Relaxed point defects in CeBaN2 (P63/mmc)

Each is one defect in a periodic cell, named by the atoms that it adds and removes. Nearby atoms may have rearranged, and its site needn't be the most stable one. Unless it was free, the lattice is the bulk crystal's, which may come from another functional.

One N vacancy (Ba14Ce14N27, charge +3), loosely relaxed in r2SCAN+rVV10:
55
Lattice="-7.3117 -6.3321 0 -9.1396 3.1661 0 0 0 -12.603" pbc="T T T"
Ce -12.851 -3.175 -12.58
Ce -10.963 -0.002 -12.59
Ce -7.275 -0.047 -12.578
Ce -3.634 0.054 -12.587
N -10.936 -4.189 -11.423
N -9.169 -1.105 -11.436
N -5.459 -1.099 -11.423
N -1.776 -1.055 -11.443
N -12.818 -1.011 -11.443
N -7.353 2.109 -11.422
Ba -10.967 -2.116 -9.459
Ba -3.656 -2.111 -9.457
Ba -9.136 1.057 -9.458
Ba -5.474 1.055 -9.43
Ba -9.143 -5.291 -9.338
Ba -14.604 -2.112 -9.333
Ba -7.312 -2.1 -9.333
N -7.312 -4.224 -7.581
N -7.274 2.164 -7.555
N -10.912 -4.283 -7.548
N -12.821 -1.104 -7.545
N -9.08 -1.068 -7.545
N -5.554 -1.065 -7.548
N -1.851 -1.003 -7.544
Ce -7.311 -6.328 -6.263
Ce -12.797 -3.173 -6.302
Ce -9.132 -3.163 -6.266
Ce -5.484 -3.164 -6.27
Ce -10.965 -0.002 -6.328
Ce -7.303 0.004 -6.299
Ce -3.655 0.007 -6.303
N -9.138 -5.277 -5.083
N -14.623 -2.105 -5.088
N -10.952 -2.08 -5.115
N -7.31 -2.106 -5.082
N -3.647 -2.145 -5.116
N -9.173 1.074 -5.111
N -5.485 1.062 -5.098
Ba -10.969 -4.228 -3.162
Ba -12.776 -1.083 -3.181
Ba -5.487 -1.051 -3.16
Ba -1.867 -1.062 -3.184
Ba -9.129 -1.021 -3.182
Ba -7.306 2.118 -3.163
Ba -7.31 -4.223 -3.109
N -3.706 -2.159 -1.214
N -10.904 -2.12 -1.217
N -7.307 -2.122 -1.154
N -9.161 1.12 -1.214
N -5.492 1.063 -1.177
N -9.131 -5.256 -1.145
N -14.65 -2.107 -1.141
Ce -9.266 -3.089 -0.071
Ce -5.357 -3.095 -0.072
Ce -9.143 3.018 -0.068

One N vacancy (Ba14Ce14N27, charge +1), loosely relaxed in r2SCAN+rVV10:
55
Lattice="-7.3117 -6.3321 0 -9.1396 3.1661 0 0 0 -12.603" pbc="T T T"
Ce -12.83 -3.174 -12.6
Ce -10.961 0 -12.59
Ce -7.277 -0.03 -12.594
Ce -3.631 0.041 -12.599
N -10.948 -4.206 -11.414
N -9.154 -1.088 -11.411
N -5.464 -1.073 -11.418
N -1.784 -1.053 -11.422
N -12.803 -1.03 -11.427
N -7.315 2.105 -11.406
Ba -9.13 -5.277 -9.395
Ba -14.596 -2.135 -9.409
Ba -10.975 -2.113 -9.438
Ba -7.313 -2.084 -9.403
Ba -3.65 -2.109 -9.449
Ba -9.131 1.056 -9.436
Ba -5.458 1.052 -9.444
N -10.942 -4.226 -7.522
N -7.307 -4.229 -7.51
N -12.814 -1.059 -7.525
N -9.147 -1.08 -7.513
N -5.498 -1.075 -7.528
N -1.814 -1.047 -7.529
N -7.32 2.122 -7.511
Ce -12.797 -3.168 -6.314
Ce -9.144 -3.16 -6.284
Ce -5.486 -3.17 -6.291
Ce -10.97 0.002 -6.311
Ce -7.316 -0.001 -6.324
Ce -3.657 -0.003 -6.313
Ce -9.143 3.16 -6.287
N -9.169 -5.283 -5.076
N -14.617 -2.111 -5.078
N -10.974 -2.099 -5.082
N -7.322 -2.095 -5.073
N -3.656 -2.121 -5.085
N -9.16 1.06 -5.075
N -5.49 1.056 -5.107
Ba -10.976 -4.228 -3.182
Ba -12.785 -1.074 -3.182
Ba -1.859 -1.057 -3.186
Ba -9.136 -1.031 -3.185
Ba -5.488 -1.047 -3.185
Ba -7.308 2.113 -3.182
Ba -7.314 -4.221 -3.131
N -9.14 -5.264 -1.176
N -14.635 -2.11 -1.179
N -10.905 -2.124 -1.209
N -7.305 -2.105 -1.184
N -3.694 -2.141 -1.206
N -9.156 1.11 -1.197
N -5.488 1.063 -1.197
Ce -9.232 -3.104 -0.051
Ce -5.381 -3.107 -0.064
Ce -9.134 3.053 -0.051

One Ba vacancy (Ba13Ce14N28, charge -2), loosely relaxed in r2SCAN+rVV10:
55
Lattice="-7.3117 -6.3321 0 -9.1396 3.1661 0 0 0 -12.603" pbc="T T T"
Ce -12.793 -3.168 -12.592
Ce -7.31 0.004 -12.596
Ce -3.66 -0.011 -12.597
N -10.957 -4.219 -11.366
N -7.305 -4.23 -11.383
N -9.159 -1.066 -11.387
N -5.469 -1.072 -11.359
N -1.797 -1.078 -11.389
N -12.779 -1.032 -11.387
N -7.32 2.101 -11.365
Ba -9.129 -5.281 -9.454
Ba -14.614 -2.106 -9.458
Ba -10.954 -2.108 -9.46
Ba -7.317 -2.124 -9.457
Ba -3.644 -2.122 -9.458
Ba -9.148 1.055 -9.458
Ba -5.476 1.055 -9.46
N -5.471 -1.071 -7.554
N -10.962 -4.218 -7.546
N -7.301 -4.229 -7.532
N -9.164 -1.066 -7.524
N -1.802 -1.081 -7.525
N -12.78 -1.03 -7.527
N -7.319 2.102 -7.547
Ce -7.313 -6.317 -6.267
Ce -12.792 -3.167 -6.315
Ce -9.117 -3.176 -6.266
Ce -5.498 -3.174 -6.264
Ce -10.968 0.001 -6.273
Ce -7.313 0.003 -6.313
Ce -3.658 -0.007 -6.317
N -9.22 -5.32 -5.229
N -14.541 -2.157 -5.226
N -7.31 -2.017 -5.225
N -10.96 -2.107 -5.052
N -3.652 -2.114 -5.055
N -9.143 1.06 -5.052
N -5.485 1.056 -5.058
Ba -10.86 -4.254 -3.152
Ba -12.902 -1.071 -3.158
Ba -9.071 -1.146 -3.152
Ba -5.561 -1.135 -3.152
Ba -1.784 -0.95 -3.151
Ba -7.34 2.219 -3.153
N -10.967 -2.107 -1.255
N -3.656 -2.12 -1.251
N -9.149 1.057 -1.256
N -5.489 1.055 -1.25
N -9.224 -5.321 -1.078
N -14.541 -2.155 -1.081
N -7.313 -2.018 -1.082
Ce -7.311 -6.313 -0.043
Ce -9.121 -3.174 -0.042
Ce -5.5 -3.173 -0.042
Ce -10.963 0 -0.029

One Ce vacancy (Ba14Ce13N28, charge -4), loosely relaxed in r2SCAN+rVV10:
55
Lattice="-7.3117 -6.3321 0 -9.1396 3.1661 0 0 0 -12.603" pbc="T T T"
Ce -9.14 -3.232 -12.602
Ce -5.54 -3.198 -12.6
Ce -3.589 -0.03 -12.597
Ce -7.312 0.064 -12.597
N -5.482 -1.056 -11.447
N -10.818 -4.262 -11.324
N -12.895 -1.162 -11.325
N -9.186 -0.911 -11.334
N -7.31 -3.842 -11.196
N -2.157 -1.244 -11.195
N -6.982 1.92 -11.198
Ba -9.04 -5.314 -9.577
Ba -14.699 -2.171 -9.569
Ba -9.147 1.159 -9.579
Ba -3.777 -2.204 -9.455
Ba -10.964 -2.114 -9.471
Ba -7.335 -1.954 -9.465
Ba -5.334 0.999 -9.462
N -10.898 -4.203 -7.521
N -7.311 -4.21 -7.486
N -12.809 -1.13 -7.527
N -1.829 -1.062 -7.488
N -9.187 -1.01 -7.526
N -7.303 2.101 -7.491
N -5.487 -1.056 -7.442
Ce -16.445 -3.163 -6.303
Ce -12.814 -3.155 -6.314
Ce -9.143 -3.181 -6.309
Ce -5.501 -3.174 -6.29
Ce -10.946 0.009 -6.317
Ce -7.315 0.023 -6.288
Ce -3.641 -0.014 -6.296
N -10.975 -2.106 -5.164
N -9.148 -5.269 -5.118
N -7.261 -2.154 -5.082
N -14.615 -2.099 -5.115
N -3.638 -2.036 -5.079
N -5.552 1.037 -5.082
N -9.147 1.053 -5.117
Ba -11.117 -4.161 -3.143
Ba -9.119 -1.208 -3.15
Ba -5.489 -1.054 -3.134
Ba -12.675 -0.958 -3.141
Ba -7.3 -4.322 -3.03
Ba -1.752 -0.992 -3.029
Ba -7.413 2.151 -3.033
N -9.467 -5.079 -1.41
N -14.297 -1.924 -1.408
N -9.138 0.675 -1.41
N -7.272 -2.253 -1.27
N -3.558 -1.998 -1.28
N -5.636 1.097 -1.279
N -10.963 -2.108 -1.158
Ce -12.856 -3.129 -0.009
Ce -10.914 0.035 -0.01

One interstitial Ba atom (Ba15Ce14N28, charge +2), loosely relaxed in r2SCAN+rVV10:
57
Lattice="-7.3117 -6.3321 0 -9.1396 3.1661 0 0 0 -12.603" pbc="T T T"
Ce -7.301 -0.007 -12.598
Ce -3.671 0.002 -12.601
N -7.291 -4.131 -11.487
N -1.922 -1.079 -11.477
N -7.201 2.034 -11.474
N -11.059 -4.172 -11.402
N -9.136 -1.168 -11.375
N -5.48 -1.056 -11.435
N -12.694 -0.985 -11.382
Ba -9.1 3.145 -10.228
Ba -10.98 -2.133 -9.583
Ba -7.226 -2.235 -9.475
Ba -3.577 -1.951 -9.475
Ba -5.635 1.049 -9.459
Ba -9.626 -5.004 -9.162
Ba -14.13 -1.763 -9.146
Ba -9.173 0.466 -9.139
N -7.309 -4.324 -7.703
N -1.758 -0.988 -7.686
N -7.406 2.148 -7.701
N -5.488 -1.067 -7.46
N -11.144 -4.175 -7.361
N -9.092 -1.246 -7.355
N -12.639 -0.944 -7.348
Ce -9.133 3.165 -6.43
Ce -9.154 -3.165 -6.212
Ce -12.779 -3.149 -6.206
Ce -5.452 -3.114 -6.226
Ce -10.961 -0.022 -6.194
Ce -7.287 -0.045 -6.233
Ce -3.705 0.003 -6.232
N -9.174 -5.289 -5.142
N -14.632 -2.07 -5.147
N -7.274 -2.103 -5.073
N -3.676 -2.082 -5.075
N -9.11 1.046 -5.146
N -5.504 1.031 -5.081
N -10.964 -2.112 -5.047
Ba -7.318 -4.181 -3.263
Ba -1.864 -1.07 -3.254
Ba -7.285 2.099 -3.256
Ba -10.971 -4.221 -3.097
Ba -12.801 -1.053 -3.09
Ba -9.139 -1.049 -3.095
Ba -5.482 -1.048 -3.066
N -9.137 -5.283 -1.333
N -14.651 -2.093 -1.332
N -9.14 1.077 -1.327
N -10.973 -2.1 -1.22
N -7.317 -2.083 -1.225
N -3.676 -2.11 -1.224
N -5.483 1.056 -1.225
Ce -7.325 -6.319 -0.503
Ce -12.799 -3.184 -0.013
Ce -9.119 -3.151 -0.012
Ce -5.48 -3.151 0.001
Ce -10.981 0.017 -0.01

One interstitial Ce atom (Ba14Ce15N28, charge +4), loosely relaxed in r2SCAN+rVV10:
57
Lattice="-7.3117 -6.3321 0 -9.1396 3.1661 0 0 0 -12.603" pbc="T T T"
Ce -14.626 -2.113 -11.707
N -10.9 -4.212 -11.49
N -9.137 -1.052 -11.48
N -1.847 -1.112 -11.489
N -5.53 -1.008 -11.491
N -7.313 -4.204 -11.26
N -12.781 -1.074 -11.258
N -7.32 2.103 -11.254
Ba -9.115 -5.299 -9.439
Ba -10.941 -2.141 -9.433
Ba -7.295 -2.082 -9.433
Ba -3.683 -2.12 -9.436
Ba -9.17 1.055 -9.437
Ba -5.467 1.087 -9.433
Ba -14.621 -2.108 -8.808
N -10.974 -4.222 -7.512
N -7.377 -4.188 -7.456
N -9.135 -1.054 -7.511
N -5.477 -1.066 -7.513
N -1.826 -1.056 -7.514
N -12.723 -1.027 -7.46
N -7.307 2.037 -7.462
Ce -3.653 -0.001 -6.367
Ce -9.128 -3.163 -6.328
Ce -10.968 -0.009 -6.32
Ce -7.32 0.007 -6.325
Ce -12.743 -3.191 -6.209
Ce -5.484 -3.105 -6.211
Ce -0.051 -0.031 -6.211
N -9.129 -5.312 -5.069
N -14.631 -2.108 -5.071
N -10.972 -2.124 -5.063
N -7.294 -2.098 -5.07
N -3.706 -2.092 -5.068
N -9.162 1.069 -5.066
N -5.457 1.088 -5.07
Ba -10.888 -4.254 -3.257
Ba -1.906 -1.11 -3.263
Ba -5.501 -0.961 -3.258
Ba -7.308 -4.203 -3.201
Ba -12.789 -1.069 -3.2
Ba -9.142 -1.055 -3.206
Ba -7.329 2.108 -3.2
N -14.629 -2.118 -1.29
N -9.186 -5.3 -1.223
N -10.864 -2.171 -1.205
N -3.665 -2.062 -1.225
N -7.31 -1.981 -1.213
N -9.259 0.996 -1.211
N -5.445 1.038 -1.215
Ce -12.463 -3.347 -0.228
Ce -5.491 -2.787 -0.233
Ce -0.331 -0.192 -0.244
Ce -9.045 -3.145 -0.004
Ce -10.994 -0.089 -0.005
Ce -3.659 -0.002 -0.008
Ce -7.373 0.075 -0.003

Ba in place of one Ce atom (Ba15Ce13N28, charge -2), loosely relaxed in r2SCAN+rVV10:
56
Lattice="-7.3117 -6.3321 0 -9.1396 3.1661 0 0 0 -12.603" pbc="T T T"
Ce -9.149 -3.161 -12.601
Ce -10.972 -0.011 -12.601
Ba -0.003 0.001 -12.596
N -10.871 -4.229 -11.359
N -12.831 -1.134 -11.356
N -5.483 -1.052 -11.422
N -9.176 -0.982 -11.367
N -7.285 -3.927 -11.253
N -2.082 -1.2 -11.256
N -7.054 1.961 -11.253
Ba -9.112 -5.272 -9.457
Ba -3.729 -2.162 -9.464
Ba -14.635 -2.123 -9.458
Ba -10.957 -2.112 -9.464
Ba -7.321 -2.018 -9.463
Ba -5.396 1.017 -9.465
Ba -9.147 1.074 -9.461
N -10.91 -4.215 -7.525
N -7.308 -4.217 -7.5
N -12.813 -1.112 -7.528
N -5.481 -1.057 -7.452
N -1.832 -1.057 -7.506
N -9.174 -1.008 -7.523
N -7.309 2.103 -7.502
Ce -7.31 -6.33 -6.304
Ce -12.806 -3.154 -6.311
Ce -9.144 -3.169 -6.313
Ce -5.492 -3.167 -6.301
Ce -10.961 0.008 -6.31
Ce -7.307 0.011 -6.296
Ce -3.651 -0.007 -6.297
N -10.975 -2.103 -5.162
N -9.143 -5.264 -5.113
N -14.622 -2.101 -5.106
N -7.281 -2.148 -5.092
N -3.641 -2.053 -5.086
N -9.146 1.057 -5.111
N -5.54 1.053 -5.089
Ba -11.052 -4.18 -3.145
Ba -7.312 -4.236 -3.143
Ba -9.132 -1.146 -3.147
Ba -12.725 -0.998 -3.145
Ba -5.49 -1.049 -3.146
Ba -1.818 -1.031 -3.147
Ba -7.339 2.114 -3.145
N -9.389 -5.116 -1.359
N -14.376 -1.97 -1.357
N -9.153 0.772 -1.362
N -3.618 -2.029 -1.258
N -5.573 1.062 -1.256
N -7.274 -2.175 -1.247
N -10.969 -2.107 -1.189
Ce -12.793 -3.156 -0.005
Ce -5.482 -3.149 -0.005
Ce -7.301 0.004 -0.011
Ce -3.665 -0.006 -0.004

Ce in place of one Ba atom (Ba13Ce15N28, charge +2), loosely relaxed in r2SCAN+rVV10:
56
Lattice="-7.3117 -6.3321 0 -9.1396 3.1661 0 0 0 -12.603" pbc="T T T"
Ce -12.732 -3.187 -12.587
Ce -3.709 -0.052 -12.587
Ce -7.32 0.068 -12.593
N -10.957 -4.244 -11.44
N -7.305 -4.228 -11.435
N -12.776 -1.113 -11.422
N -9.083 -1.029 -11.432
N -5.488 -1.048 -11.433
N -1.871 -1.044 -11.42
N -7.287 2.106 -11.428
Ba -9.139 -5.275 -9.457
Ba -14.619 -2.117 -9.455
Ba -10.922 -2.119 -9.459
Ba -7.304 -2.113 -9.459
Ba -3.673 -2.144 -9.456
Ba -9.153 1.087 -9.455
Ba -5.475 1.057 -9.454
N -10.963 -4.235 -7.482
N -7.304 -4.226 -7.481
N -12.772 -1.118 -7.497
N -9.092 -1.028 -7.488
N -5.497 -1.044 -7.484
N -1.873 -1.04 -7.494
N -7.29 2.109 -7.487
Ce -12.734 -3.187 -6.325
Ce -10.965 -0.001 -6.31
Ce -3.707 -0.047 -6.329
Ce -7.324 0.063 -6.318
Ce -7.315 -6.297 -6.245
Ce -9.101 -3.176 -6.248
Ce -5.513 -3.192 -6.248
N -5.475 1.055 -5.15
N -10.975 -2.13 -5.116
N -3.674 -2.095 -5.12
N -9.114 1.07 -5.109
N -8.879 -5.131 -4.835
N -7.311 -2.391 -4.843
N -14.874 -1.954 -4.836
Ba -10.948 -4.234 -3.157
Ba -9.154 -1.072 -3.156
Ba -5.494 -1.059 -3.153
Ba -1.813 -1.054 -3.154
Ba -12.801 -1.04 -3.156
Ba -7.305 2.134 -3.155
Ce -7.319 -4.222 -3.149
N -8.871 -5.128 -1.487
N -7.312 -2.412 -1.49
N -14.871 -1.959 -1.47
N -10.973 -2.133 -1.192
N -3.673 -2.1 -1.193
N -9.113 1.072 -1.199
N -5.48 1.056 -1.16
Ce -7.316 -6.299 -0.066
Ce -9.1 -3.176 -0.061
Ce -5.511 -3.192 -0.064
Ce -10.966 -0.002 0.001
